Relaxed surfaces of CuIr (Fd-3m)

Miller indices refer to the conventional cell with roughly a = 7.5 Å. A slab's termination, or an adsorbate's site, needn't be the most stable one. Unless it was free, the lattice is the bulk crystal's, which may come from another functional.

A (111) slab with H2O added as an adsorbate (Cu8H2Ir8O), relaxed in r2SCAN with the first 8 atoms held:
19
Lattice="5.2944 0 0 -2.6472 4.5851 0 0 0 20.8043" pbc="T T F"
Cu 3.971 0.764 5.805
Ir 1.324 0.76 5.937
Ir -0.003 3.059 5.937
Ir 2.651 3.059 5.937
Cu 0 0 8.071
Cu 2.647 0 8.071
Cu -1.324 2.293 8.071
Ir 1.324 2.293 8.071
Ir -0.013 1.51 10.229
Ir 2.66 1.51 10.229
Cu -1.324 3.812 10.2
Ir 1.324 3.833 10.222
Cu 1.324 0.732 12.334
Cu -0.025 3.061 12.325
Cu 2.672 3.061 12.325
Ir 3.971 0.759 12.393
H 3.202 0.01 14.72
H 4.739 0.01 14.72
O 3.971 0.6 14.671

A (111) slab with H2O added as an adsorbate (Cu8H2Ir8O), relaxed in r2SCAN with the first 8 atoms held:
19
Lattice="5.2944 0 0 -2.6472 4.5851 0 0 0 20.8043" pbc="T T F"
Cu 3.971 0.764 5.805
Ir 1.324 0.76 5.937
Ir -0.003 3.059 5.937
Ir 2.651 3.059 5.937
Cu 0 0 8.071
Cu 2.647 0 8.071
Cu -1.324 2.293 8.071
Ir 1.324 2.293 8.071
Ir -0.02 1.533 10.227
Ir 2.671 1.513 10.186
Cu -1.325 3.821 10.236
Ir 1.307 3.832 10.221
Ir 4.011 0.743 12.349
Cu 1.358 0.764 12.327
Cu 2.669 3.031 12.326
Cu 0.059 3.034 12.437
O -0.216 3.109 14.644
H -0.928 2.45 14.674
H -0.671 3.961 14.716

A (111) slab with NH3 added as an adsorbate (Cu8H3Ir8N), relaxed in r2SCAN with the first 8 atoms held:
20
Lattice="5.2944 0 0 -2.6472 4.5851 0 0 0 20.8043" pbc="T T F"
Cu 3.971 0.764 5.805
Ir 1.324 0.76 5.937
Ir -0.003 3.059 5.937
Ir 2.651 3.059 5.937
Cu 0 0 8.071
Cu 2.647 0 8.071
Cu -1.324 2.293 8.071
Ir 1.324 2.293 8.071
Ir -0.015 1.52 10.229
Ir 2.661 1.52 10.229
Cu -1.324 3.821 10.205
Ir 1.323 3.837 10.229
Cu 1.321 0.739 12.33
Cu -0.023 3.067 12.33
Cu 2.667 3.068 12.33
Ir 3.968 0.762 12.411
N 3.958 0.757 14.567
H -0.506 1.236 14.895
H 3.128 1.236 14.893
H 1.311 4.383 14.893

A (111) slab with NH3 added as an adsorbate (Cu8H3Ir8N), relaxed in r2SCAN with the first 8 atoms held:
20
Lattice="5.2944 0 0 -2.6472 4.5851 0 0 0 20.8043" pbc="T T F"
Cu 1.324 0.756 5.933
Ir 3.971 0.764 5.941
Cu -0.007 3.061 5.933
Cu 2.654 3.061 5.933
Ir 0 1.528 8.071
Ir 2.647 1.528 8.071
Cu -1.324 3.821 8.071
Ir 1.324 3.821 8.071
Cu 0.02 0.076 10.24
Cu 2.627 0.076 10.242
Cu -1.324 2.324 10.187
Ir 1.324 2.398 10.246
Ir -0.035 3.133 12.3
Ir 2.682 3.133 12.301
Cu 3.97 0.838 12.431
Ir 1.323 0.857 12.529
N 1.322 0.864 14.641
H 1.407 1.838 14.918
H 2.109 0.323 14.982
H 0.454 0.468 14.983
